Relaxed point defects in SiCo5 (P-3m1)

Each is one defect in a periodic cell, named by the atoms that it adds and removes. Nearby atoms may have rearranged, and its site needn't be the most stable one. Unless it was free, the lattice is the bulk crystal's, which may come from another functional.

One interstitial H atom (Co40HSi8, net moment 62.8 μB), relaxed in r2SCAN with the lattice free:
49
Lattice="4.0303 6.5195 0.5975 -0.0029 0.8556 9.8197 0.0122 -13.9001 -11.0168" pbc="T T T"
Si 4.027 -7.229 -10.136
Co 4.019 -6.957 -7.662
Co 2.009 -8.376 -7.527
Co 4.015 -4.684 -6.659
Co 2.01 -6.133 -6.462
Si 0.024 -13.334 -5.826
Co 4.029 -2.503 -5.651
Co 2.007 -8.152 -5.056
Si 3.988 -0.298 -4.629
Co 4.019 -4.526 -4.249
Co 2.002 -5.971 -4.054
Co 4.026 -2.28 -3.183
Co 2.006 -3.707 -3.04
Co 4.019 -6.519 -2.76
Co 1.998 -7.945 -2.617
Co 4.022 -0.011 -2.156
Co 2.006 -1.428 -2.033
Co 4.022 -4.254 -1.746
Co 2.006 -5.7 -1.551
Co 4.011 2.252 -1.162
Co 1.999 0.825 -0.971
Co 4.018 -2.073 -0.744
Si 1.97 -3.411 -0.571
Co 1.996 -7.723 -0.149
Co 4.016 4.486 -0.14
Si 4.01 0.145 0.286
Co 2.009 -1.216 0.444
Co 0.003 -4.107 0.641
Co 4.015 -4.093 0.662
Co 2.01 -5.541 0.859
Co 1.967 0.968 1.421
Co 4.015 -1.85 1.727
Co 2.006 -3.268 1.862
Co 4.023 4.668 2.323
Co 1.981 3.281 2.45
H 3.006 1.837 2.608
Co 4.031 0.394 2.767
Co 1.989 -0.993 2.894
Co 0.015 -3.813 3.199
Co 1.979 1.262 3.979
Si 1.998 -2.997 4.336
Co 4.003 4.89 4.773
Si 2.002 3.529 4.931
Co 1.996 -0.812 5.357
Co 4.013 2.85 6.188
Co 2.001 1.423 6.379
Co 4.006 5.102 7.25
Co 1.99 3.686 7.373
Si 2.024 3.972 9.845
